Relaxed crystal structures

NaHf4SiSb2 (I4/mcm), relaxed in r2SCAN:
{"group": "I4/mcm", "cell": {"a": 11.117, "c": 5.277}, "sites": [["Hf", "16k", 0.0775, 0.2011, 0], ["Na", "4b", 0, 0.5, 0.25], ["Si", "4a", 0, 0, 0.25], ["Sb", "8h", 0.1626, 0.6626, 0]]}

NaHf4IrBi2 (I4/mcm), relaxed in r2SCAN:
{"group": "I4/mcm", "cell": {"a": 11.432, "c": 5.415}, "sites": [["Hf", "16k", 0.077, 0.1984, 0], ["Na", "4b", 0, 0.5, 0.25], ["Ir", "4a", 0, 0, 0.25], ["Bi", "8h", 0.1618, 0.6618, 0]]}

NaHf4PtPb2 (I4/mcm), relaxed in r2SCAN:
{"group": "I4/mcm", "cell": {"a": 11.454, "c": 5.328}, "sites": [["Hf", "16k", 0.0768, 0.2026, 0], ["Na", "4b", 0, 0.5, 0.25], ["Pt", "4a", 0, 0, 0.25], ["Pb", "8h", 0.1621, 0.6621, 0]]}

LiHf4IrBi2 (I4/mcm), no spin, relaxed in r2SCAN:
{"group": "I4/mcm", "cell": {"a": 11.211, "c": 5.382}, "sites": [["Hf", "16k", 0.0804, 0.2011, 0], ["Li", "4b", 0, 0.5, 0.25], ["Ir", "4a", 0, 0, 0.25], ["Bi", "8h", 0.1525, 0.6525, 0]]}

Sc2Hf4Si3 (I4/mcm), relaxed in r2SCAN:
{"group": "I4/mcm", "cell": {"a": 6.614, "c": 15.662}, "sites": [["Hf", "16l", 0.343, 0.843, 0.1711], ["Sc", "8h", 0.1605, 0.6605, 0], ["Si", "4a", 0, 0, 0.25], ["Si", "8f", 0, 0, 0.0855]]}

Hf2Ir (I4/mcm), relaxed in r2SCAN:
{"group": "I4/mcm", "cell": {"a": 6.44, "c": 5.739}, "sites": [["Hf", "8h", 0.1753, 0.6753, 0], ["Ir", "4a", 0, 0, 0.25]]}

NaHf4Sn2Si (I4/mcm), no spin, relaxed in r2SCAN:
{"group": "I4/mcm", "cell": {"a": 11.218, "c": 5.248}, "sites": [["Hf", "16k", 0.0727, 0.202, 0], ["Na", "4b", 0, 0.5, 0.25], ["Si", "4a", 0, 0, 0.25], ["Sn", "8h", 0.1659, 0.6659, 0]]}

NaHf4OsBi2 (I4/mcm), relaxed in r2SCAN:
{"group": "I4/mcm", "cell": {"a": 11.374, "c": 5.523}, "sites": [["Hf", "16k", 0.0762, 0.1968, 0], ["Na", "4b", 0, 0.5, 0.25], ["Os", "4a", 0, 0, 0.25], ["Bi", "8h", 0.1616, 0.6616, 0]]}
